Relaxed structures from a DFT study of Hf(MeCp)2Me(OMe) adsorbed on β-Si3N4(0001) with 6.0 F and 6.0 NH per nm²

They can include metastable forms and reference structures, such as a clean host or a free molecule. Learned potentials proposed many of the starting structures, and made any amorphous part.

A slab (C14F9H47HfN60OSi45), relaxed in r2SCAN+rVV10 with the first 60 atoms held:
177
Lattice="13.1581 0 0 -6.5791 11.3953 0 0 0 32" pbc="T T F"
H 10.907 0.976 5
H 6.859 1.361 5
H 1.971 1.461 5
H 4.328 4.775 5
H 0.28 5.159 5
H 8.55 5.26 5
H -2.251 8.573 5
H 6.859 8.957 5
H 1.971 9.058 5
H 4.546 1.866 5.36
H -0.657 2.727 5.36
H 9.268 3.005 5.359
H -2.033 5.664 5.36
H 5.922 6.525 5.36
H 2.689 6.803 5.359
H 4.546 9.463 5.36
H -0.657 10.323 5.36
H -3.89 10.602 5.359
N 8.772 0 6.197
Si 10.487 0.212 6.197
Si 7.731 1.379 6.197
Si 1.52 2.207 6.197
N -0.203 2.392 6.197
N 4.609 2.426 6.197
N 8.752 2.779 6.197
N 2.193 3.798 6.197
Si 3.908 4.011 6.197
Si 1.152 5.177 6.197
Si 8.099 6.006 6.197
N -1.97 6.225 6.197
N 6.376 6.191 6.197
N 2.173 6.577 6.197
N -4.386 7.597 6.197
Si -2.672 7.809 6.197
Si 7.731 8.975 6.197
Si 1.52 9.804 6.197
N -0.203 9.989 6.197
N 4.609 10.023 6.197
N -4.406 10.375 6.197
N 4.386 0 7.649
N 10.985 1.02 7.649
N 1.97 1.372 7.649
N 6.782 1.406 7.649
Si 5.059 1.591 7.649
Si -1.152 2.42 7.649
Si 9.251 3.586 7.649
N -2.193 3.799 7.649
N 4.406 4.818 7.649
N 0.203 5.205 7.649
N 8.549 5.171 7.649
Si -1.52 5.389 7.649
Si 5.427 6.218 7.649
Si 2.672 7.384 7.649
N 4.386 7.597 7.649
N -2.173 8.617 7.649
N 1.97 8.969 7.649
N 6.782 9.003 7.649
Si 5.059 9.188 7.649
Si -1.152 10.017 7.649
Si -3.908 11.183 7.649
N 8.772 0 9.103
Si 10.488 0.202 9.092
Si 7.738 1.385 9.09
Si 1.51 2.211 9.092
N -0.218 2.388 9.103
N 4.622 2.414 9.109
N 8.754 2.794 9.104
N 2.193 3.798 9.103
Si 3.911 3.999 9.092
Si 1.16 5.183 9.092
Si 8.089 6.011 9.091
N -1.958 6.216 9.104
N 6.361 6.185 9.103
N 2.177 6.592 9.104
N -4.385 7.598 9.104
Si -2.669 7.8 9.093
Si 7.74 8.983 9.092
Si 1.51 9.807 9.092
N -0.218 9.983 9.104
N 4.622 10.012 9.105
N -4.402 10.391 9.105
N 10.95 1.03 10.535
N 1.994 1.398 10.535
N 6.794 1.369 10.533
N 4.369 4.828 10.535
N 0.212 5.169 10.534
N 8.572 5.198 10.535
N -2.207 8.627 10.537
N 1.998 8.993 10.535
N 6.794 8.967 10.536
Si 5.077 1.592 10.585
Si -1.166 2.41 10.567
Si 9.241 3.603 10.57
Si -1.504 5.389 10.57
Si 5.418 6.202 10.57
Si 2.666 7.398 10.571
Si 5.079 9.185 10.571
Si -1.16 10.005 10.572
Si -3.913 11.199 10.572
N 4.387 0 10.675
N 10.961 3.801 10.67
N 4.388 7.596 10.678
N -0.148 2.363 11.939
N 8.683 2.746 11.947
N 6.443 6.149 11.945
N -1.966 6.3 11.946
N 2.105 6.541 11.945
N -0.136 9.95 11.945
N 4.621 10.098 11.946
N -4.474 10.345 11.947
Si 10.472 0.23 11.98
Si 7.735 1.344 11.969
Si 1.537 2.216 11.977
N 4.62 2.503 11.961
Si 3.885 4.024 11.977
Si 1.145 5.147 11.979
Si 8.133 6.021 11.978
Si -2.689 7.83 11.984
Si 7.729 8.95 11.981
Si 1.55 9.813 11.98
N 2.191 3.795 12.13
N -4.383 7.602 12.134
N 2.202 11.392 12.129
H -0.614 2.59 12.809
H 9.125 3.024 12.815
H -1.94 5.777 12.812
H 5.99 6.454 12.797
H 2.531 6.834 12.815
H 4.647 9.575 12.813
H -0.596 10.227 12.805
H -4.036 10.632 12.815
H 4.643 2.027 12.864
F 6.772 1.302 13.234
F 4.334 4.881 13.249
F 8.645 5.206 13.249
F 10.929 1.071 13.255
F 1.997 1.39 13.256
F 0.191 5.122 13.255
F -2.231 8.669 13.259
F 6.769 8.916 13.256
F 2.054 8.996 13.254
H 4.345 0.037 13.653
H 6.699 3.673 14.178
C 4.461 0.227 14.73
H 2.21 3.676 14.732
H 5.663 6.193 14.891
O 4.363 1.59 14.997
H -1.147 11.208 15.036
C 6.77 3.611 15.255
H -2.901 11.058 15.254
H 7.353 1.488 15.602
H 7.223 6.606 15.603
H 3.637 5.715 15.719
H 1.63 1.121 15.795
C 2.485 3.813 15.766
C 6.27 6.102 15.792
C 7.128 2.463 16.005
C 6.509 4.673 16.154
C 3.266 4.874 16.282
Hf 4.714 2.858 16.462
H 0.3 1.913 16.635
H 5.765 6.643 16.594
C 1.366 1.675 16.697
C 2.178 2.922 16.816
C 7.068 2.806 17.373
C 6.676 4.16 17.466
H 1.507 1.024 17.56
H 5.476 0.451 17.687
C 3.431 4.653 17.671
H 3.744 0.67 17.953
C 4.711 1.185 17.968
C 2.775 3.444 17.994
H 7.266 2.146 18.201
H 6.547 4.724 18.379
H 3.973 5.286 18.357
H 4.908 1.469 19.006
H 2.734 2.984 18.969

A slab (C14F9H47HfN60OSi45), relaxed in r2SCAN+rVV10 with the first 60 atoms held:
177
Lattice="13.1581 0 0 -6.5791 11.3953 0 0 0 32" pbc="T T F"
H 10.907 0.976 5
H 6.859 1.361 5
H 1.971 1.461 5
H 4.328 4.775 5
H 0.28 5.159 5
H 8.55 5.26 5
H -2.251 8.573 5
H 6.859 8.957 5
H 1.971 9.058 5
H 4.546 1.866 5.36
H -0.657 2.727 5.36
H 9.268 3.005 5.359
H -2.033 5.664 5.36
H 5.922 6.525 5.36
H 2.689 6.803 5.359
H 4.546 9.463 5.36
H -0.657 10.323 5.36
H -3.89 10.602 5.359
N 8.772 0 6.197
Si 10.487 0.212 6.197
Si 7.731 1.379 6.197
Si 1.52 2.207 6.197
N -0.203 2.392 6.197
N 4.609 2.426 6.197
N 8.752 2.779 6.197
N 2.193 3.798 6.197
Si 3.908 4.011 6.197
Si 1.152 5.177 6.197
Si 8.099 6.006 6.197
N -1.97 6.225 6.197
N 6.376 6.191 6.197
N 2.173 6.577 6.197
N -4.386 7.597 6.197
Si -2.672 7.809 6.197
Si 7.731 8.975 6.197
Si 1.52 9.804 6.197
N -0.203 9.989 6.197
N 4.609 10.023 6.197
N -4.406 10.375 6.197
N 4.386 0 7.649
N 10.985 1.02 7.649
N 1.97 1.372 7.649
N 6.782 1.406 7.649
Si 5.059 1.591 7.649
Si -1.152 2.42 7.649
Si 9.251 3.586 7.649
N -2.193 3.799 7.649
N 4.406 4.818 7.649
N 0.203 5.205 7.649
N 8.549 5.171 7.649
Si -1.52 5.389 7.649
Si 5.427 6.218 7.649
Si 2.672 7.384 7.649
N 4.386 7.597 7.649
N -2.173 8.617 7.649
N 1.97 8.969 7.649
N 6.782 9.003 7.649
Si 5.059 9.188 7.649
Si -1.152 10.017 7.649
Si -3.908 11.183 7.649
N 8.772 0 9.104
Si 10.488 0.202 9.093
Si 7.737 1.385 9.092
Si 1.51 2.211 9.092
N -0.218 2.387 9.104
N 4.621 2.415 9.109
N 8.755 2.793 9.104
N 2.193 3.798 9.103
Si 3.909 3.999 9.09
Si 1.16 5.184 9.092
Si 8.09 6.011 9.092
N -1.957 6.216 9.103
N 6.361 6.186 9.104
N 2.176 6.593 9.104
N -4.385 7.598 9.103
Si -2.669 7.8 9.092
Si 7.739 8.982 9.092
Si 1.51 9.808 9.092
N -0.218 9.983 9.103
N 4.621 10.013 9.105
N -4.403 10.392 9.105
N 10.949 1.029 10.537
N 1.996 1.4 10.537
N 6.792 1.368 10.534
N 4.366 4.831 10.529
N 0.213 5.169 10.535
N 8.578 5.199 10.533
N -2.208 8.628 10.537
N 1.998 8.995 10.535
N 6.792 8.965 10.535
Si 5.077 1.594 10.584
Si -1.165 2.409 10.568
Si 9.243 3.603 10.571
Si -1.504 5.388 10.569
Si 5.419 6.204 10.571
Si 2.665 7.399 10.571
Si 5.076 9.185 10.571
Si -1.16 10.005 10.57
Si -3.914 11.199 10.572
N 4.386 0.002 10.677
N -2.194 3.8 10.669
N 4.386 7.596 10.677
N -0.145 2.358 11.943
N 8.682 2.747 11.945
N 6.443 6.144 11.945
N -1.965 6.299 11.943
N 2.101 6.545 11.945
N -0.137 9.948 11.943
N 4.616 10.098 11.946
N -4.478 10.344 11.944
Si 10.468 0.231 11.982
Si 7.73 1.349 11.975
Si 1.541 2.218 11.98
N 4.621 2.511 11.962
Si 3.883 4.033 11.972
Si 1.144 5.149 11.981
Si 8.131 6.016 11.98
Si -2.692 7.827 11.98
Si 7.726 8.947 11.979
Si 1.55 9.815 11.978
N 8.777 0 12.131
N 2.191 3.798 12.133
N -4.385 7.599 12.132
H -0.612 2.598 12.809
H 9.063 3.075 12.824
H -1.951 5.772 12.808
H 5.978 6.372 12.815
H 2.55 6.82 12.81
H 4.641 9.573 12.812
H -0.596 10.228 12.801
H -4.047 10.635 12.813
H 4.692 2.037 12.861
F 6.767 1.309 13.239
F 4.319 4.922 13.224
F 8.654 5.202 13.245
F 10.927 1.066 13.262
F 2.015 1.399 13.261
F 0.189 5.121 13.257
F -2.231 8.658 13.261
F 6.77 8.923 13.257
F 2.047 9.002 13.258
H -2.22 11.362 13.503
H 6.161 4.003 14.496
C -2.147 11.345 14.599
H 2.764 3.594 14.807
H -1.28 10.722 14.865
H -3.044 10.838 14.981
O 4.534 1.239 15.093
H 7.49 3.062 15.159
H 0.963 11.117 15.29
C 6.605 3.644 15.43
H 8.528 1.168 15.498
H 1.74 1.26 15.805
C 3.064 3.704 15.838
H 4.479 5.418 15.779
C 8.043 0.347 16.029
H 6.956 4.526 15.977
C 3.971 4.658 16.349
H 2.254 11.14 16.488
Hf 5.102 2.403 16.56
C 1.675 1.731 16.787
H 0.648 2.084 16.917
C 2.644 2.862 16.897
C 7.096 0.846 17.071
H -1.054 10.671 17.127
C 5.926 0.197 17.523
H 1.856 0.97 17.549
H 8.041 2.744 17.742
C 4.119 4.418 17.734
C 7.247 2.021 17.852
C 3.298 3.314 18.07
H 4.754 4.97 18.41
C 5.351 0.963 18.563
C 6.185 2.09 18.778
H 4.458 0.713 19.114
H 3.185 2.884 19.054
H 6.027 2.868 19.509

A slab (C14F9H47HfN60OSi45), relaxed in r2SCAN+rVV10 with the first 60 atoms held:
177
Lattice="13.1581 0 0 -6.5791 11.3953 0 0 0 32" pbc="T T F"
H 10.907 0.976 5
H 6.859 1.361 5
H 1.971 1.461 5
H 4.328 4.775 5
H 0.28 5.159 5
H 8.55 5.26 5
H -2.251 8.573 5
H 6.859 8.957 5
H 1.971 9.058 5
H 4.546 1.866 5.36
H -0.657 2.727 5.36
H 9.268 3.005 5.359
H -2.033 5.664 5.36
H 5.922 6.525 5.36
H 2.689 6.803 5.359
H 4.546 9.463 5.36
H -0.657 10.323 5.36
H -3.89 10.602 5.359
N 8.772 0 6.197
Si 10.487 0.212 6.197
Si 7.731 1.379 6.197
Si 1.52 2.207 6.197
N -0.203 2.392 6.197
N 4.609 2.426 6.197
N 8.752 2.779 6.197
N 2.193 3.798 6.197
Si 3.908 4.011 6.197
Si 1.152 5.177 6.197
Si 8.099 6.006 6.197
N -1.97 6.225 6.197
N 6.376 6.191 6.197
N 2.173 6.577 6.197
N -4.386 7.597 6.197
Si -2.672 7.809 6.197
Si 7.731 8.975 6.197
Si 1.52 9.804 6.197
N -0.203 9.989 6.197
N 4.609 10.023 6.197
N -4.406 10.375 6.197
N 4.386 0 7.649
N 10.985 1.02 7.649
N 1.97 1.372 7.649
N 6.782 1.406 7.649
Si 5.059 1.591 7.649
Si -1.152 2.42 7.649
Si 9.251 3.586 7.649
N -2.193 3.799 7.649
N 4.406 4.818 7.649
N 0.203 5.205 7.649
N 8.549 5.171 7.649
Si -1.52 5.389 7.649
Si 5.427 6.218 7.649
Si 2.672 7.384 7.649
N 4.386 7.597 7.649
N -2.173 8.617 7.649
N 1.97 8.969 7.649
N 6.782 9.003 7.649
Si 5.059 9.188 7.649
Si -1.152 10.017 7.649
Si -3.908 11.183 7.649
N 8.773 0 9.102
Si 10.489 0.201 9.092
Si 7.738 1.384 9.089
Si 1.511 2.212 9.089
N -0.218 2.387 9.102
N 4.622 2.415 9.111
N 8.755 2.793 9.103
N 2.193 3.798 9.101
Si 3.91 4 9.092
Si 1.16 5.184 9.09
Si 8.09 6.01 9.092
N -1.96 6.214 9.103
N 6.362 6.186 9.104
N 2.175 6.593 9.103
N -4.385 7.597 9.104
Si -2.669 7.8 9.093
Si 7.74 8.983 9.093
Si 1.51 9.808 9.092
N -0.218 9.984 9.105
N 4.623 10.012 9.105
N -4.401 10.392 9.106
N 10.955 1.026 10.536
N 1.997 1.398 10.531
N 6.795 1.367 10.531
N 4.361 4.837 10.529
N 0.21 5.17 10.531
N 8.574 5.195 10.536
N -2.206 8.625 10.537
N 1.999 8.996 10.534
N 6.796 8.969 10.537
Si 5.079 1.597 10.589
Si -1.163 2.406 10.567
Si 9.242 3.6 10.57
Si -1.506 5.384 10.567
Si 5.417 6.205 10.569
Si 2.666 7.401 10.569
Si 5.08 9.185 10.571
Si -1.159 10.004 10.575
Si -3.91 11.198 10.574
N 4.389 0.003 10.685
N 10.963 3.795 10.67
N 4.387 7.598 10.675
N -0.14 2.357 11.941
N 8.685 2.74 11.944
N 6.439 6.145 11.945
N -1.969 6.29 11.942
N 2.097 6.551 11.943
N -0.134 9.945 11.947
N 4.625 10.096 11.948
N -4.467 10.339 11.949
Si 10.476 0.227 11.982
Si 7.737 1.337 11.966
Si 1.548 2.227 11.966
N 4.633 2.524 11.963
Si 3.884 4.04 11.978
Si 1.143 5.155 11.974
Si 8.127 6.015 11.982
Si -2.689 7.821 11.981
Si 7.731 8.946 11.983
Si 1.552 9.81 11.981
N 2.191 3.805 12.122
N -4.383 7.595 12.133
N 2.207 11.388 12.127
H -0.6 2.63 12.8
H 9.13 3.017 12.811
H -1.938 5.771 12.811
H 5.972 6.388 12.81
H 2.546 6.825 12.808
H 4.65 9.571 12.813
H -0.596 10.189 12.815
H -3.977 10.569 12.807
H 4.761 2.091 12.877
F 6.767 1.282 13.223
F 2.043 1.414 13.242
F 4.299 4.933 13.234
F 10.933 1.068 13.258
F 0.19 5.118 13.253
F 8.623 5.194 13.256
F -2.217 8.649 13.255
F 6.771 8.92 13.257
F 2.055 8.995 13.256
H 6.414 3.642 14.018
H -2.337 11.364 13.958
H 2.065 3.788 14.848
H 0.284 1.675 15.041
C -2.575 11.149 14.992
O 5.093 2.498 15.104
C 6.111 3.461 15.053
H -4.797 11.335 15.052
H 0.09 9.86 15.228
H 6.857 0.219 15.327
H 5.795 4.419 15.485
H 6.989 3.111 15.61
C -3.868 11.173 15.572
C -0.149 10.744 15.828
C 2.192 3.548 15.894
C -1.626 10.882 16.002
C 0.245 1.843 16.117
H -0.662 2.417 16.329
Hf 3.878 1.781 16.468
H 3.85 4.9 16.513
H 0.133 0.874 16.607
C 1.444 2.584 16.611
C 3.129 4.141 16.775
H 0.346 10.624 16.791
C -3.719 10.915 16.956
C -2.342 10.757 17.219
H -4.517 10.864 17.68
H 6.332 1.37 17.791
C 1.954 2.562 17.935
C 2.98 3.531 18.038
C 5.458 1.974 18.057
H 5.786 3.018 18.105
H -1.894 10.571 18.183
H 1.597 1.929 18.734
H 3.556 3.748 18.922
H 5.162 1.684 19.07

A slab (C14F9H47HfN60OSi45), relaxed in r2SCAN+rVV10 with the first 60 atoms held:
177
Lattice="13.1581 0 0 -6.5791 11.3953 0 0 0 32" pbc="T T F"
H 10.907 0.976 5
H 6.859 1.361 5
H 1.971 1.461 5
H 4.328 4.775 5
H 0.28 5.159 5
H 8.55 5.26 5
H -2.251 8.573 5
H 6.859 8.957 5
H 1.971 9.058 5
H 4.546 1.866 5.36
H -0.657 2.727 5.36
H 9.268 3.005 5.359
H -2.033 5.664 5.36
H 5.922 6.525 5.36
H 2.689 6.803 5.359
H 4.546 9.463 5.36
H -0.657 10.323 5.36
H -3.89 10.602 5.359
N 8.772 0 6.197
Si 10.487 0.212 6.197
Si 7.731 1.379 6.197
Si 1.52 2.207 6.197
N -0.203 2.392 6.197
N 4.609 2.426 6.197
N 8.752 2.779 6.197
N 2.193 3.798 6.197
Si 3.908 4.011 6.197
Si 1.152 5.177 6.197
Si 8.099 6.006 6.197
N -1.97 6.225 6.197
N 6.376 6.191 6.197
N 2.173 6.577 6.197
N -4.386 7.597 6.197
Si -2.672 7.809 6.197
Si 7.731 8.975 6.197
Si 1.52 9.804 6.197
N -0.203 9.989 6.197
N 4.609 10.023 6.197
N -4.406 10.375 6.197
N 4.386 0 7.649
N 10.985 1.02 7.649
N 1.97 1.372 7.649
N 6.782 1.406 7.649
Si 5.059 1.591 7.649
Si -1.152 2.42 7.649
Si 9.251 3.586 7.649
N -2.193 3.799 7.649
N 4.406 4.818 7.649
N 0.203 5.205 7.649
N 8.549 5.171 7.649
Si -1.52 5.389 7.649
Si 5.427 6.218 7.649
Si 2.672 7.384 7.649
N 4.386 7.597 7.649
N -2.173 8.617 7.649
N 1.97 8.969 7.649
N 6.782 9.003 7.649
Si 5.059 9.188 7.649
Si -1.152 10.017 7.649
Si -3.908 11.183 7.649
N 8.772 0 9.103
Si 10.489 0.201 9.092
Si 7.737 1.385 9.091
Si 1.511 2.21 9.091
N -0.217 2.385 9.103
N 4.622 2.414 9.111
N 8.754 2.793 9.103
N 2.193 3.797 9.101
Si 3.91 3.999 9.091
Si 1.16 5.183 9.091
Si 8.089 6.01 9.092
N -1.96 6.214 9.102
N 6.361 6.186 9.103
N 2.176 6.593 9.103
N -4.385 7.598 9.104
Si -2.669 7.8 9.093
Si 7.74 8.984 9.093
Si 1.509 9.808 9.091
N -0.219 9.984 9.105
N 4.623 10.013 9.105
N -4.401 10.392 9.107
N 10.952 1.026 10.536
N 1.998 1.398 10.536
N 6.794 1.369 10.536
N 4.364 4.834 10.528
N 0.212 5.17 10.533
N 8.573 5.195 10.536
N -2.206 8.623 10.537
N 1.999 8.996 10.533
N 6.796 8.971 10.539
Si 5.078 1.595 10.588
Si -1.163 2.405 10.567
Si 9.242 3.601 10.569
Si -1.505 5.382 10.565
Si 5.417 6.205 10.569
Si 2.666 7.401 10.569
Si 5.08 9.186 10.572
Si -1.16 10.003 10.574
Si -3.911 11.197 10.577
N 4.389 0.002 10.685
N 10.963 3.795 10.667
N 4.387 7.598 10.675
N -0.142 2.357 11.941
N 8.688 2.742 11.945
N 6.439 6.148 11.944
N -1.972 6.285 11.94
N 2.1 6.548 11.943
N -0.135 9.943 11.946
N 4.62 10.097 11.948
Si 10.471 0.228 11.982
Si 7.734 1.344 11.974
Si 1.545 2.224 11.973
N 4.629 2.52 11.964
Si 3.882 4.038 11.975
Si 1.145 5.153 11.976
Si 8.126 6.015 11.981
Si -2.69 7.817 11.979
Si 7.731 8.947 11.984
Si 1.552 9.811 11.98
N -4.465 10.339 11.953
N 2.191 3.803 12.122
N -4.384 7.594 12.134
N 2.201 11.391 12.133
H -0.608 2.6 12.806
H 9.131 3.023 12.811
H -1.944 5.764 12.807
H 5.974 6.402 12.807
H 2.554 6.82 12.806
H 4.643 9.571 12.812
H -0.6 10.176 12.815
H -3.977 10.569 12.812
H 4.739 2.069 12.87
F 6.772 1.311 13.24
F 4.313 4.931 13.225
F 2.065 8.991 13.249
F 10.929 1.071 13.256
F 2.028 1.417 13.257
F 0.191 5.125 13.256
F 8.62 5.194 13.256
F -2.209 8.633 13.256
F 6.768 8.918 13.256
H 4.3 0.074 13.933
H 6.325 3.613 14.272
H -0.036 9.277 14.907
H 0.359 11.005 14.927
C -2.497 11.061 14.91
H 1.896 0.063 15.141
H 1.709 3.456 15.094
O 5.072 2.376 15.336
C 5.949 3.47 15.29
H 3.07 4.545 15.341
C -0.116 10.2 15.49
H 5.454 4.4 15.598
C -3.76 11.088 15.558
C 2.213 4.083 15.831
C -1.547 10.499 15.787
H 6.809 3.306 15.95
H 1.517 4.878 16.115
H 0.454 10.05 16.407
Hf 4.215 1.343 16.771
C -3.59 10.516 16.842
C 2.627 3.292 17.027
C -2.231 10.179 16.99
H 1.095 1.685 17.101
H 6.903 0.726 17.326
C 1.973 2.143 17.532
H -4.363 10.391 17.584
H 4.445 4.351 17.751
C 6.124 1.179 17.946
C 3.726 3.555 17.881
H -1.77 9.747 17.866
H 6.468 2.185 18.214
C 2.652 1.715 18.703
H 6.071 0.604 18.876
C 3.735 2.59 18.915
H 2.391 0.868 19.318
H 4.456 2.524 19.713
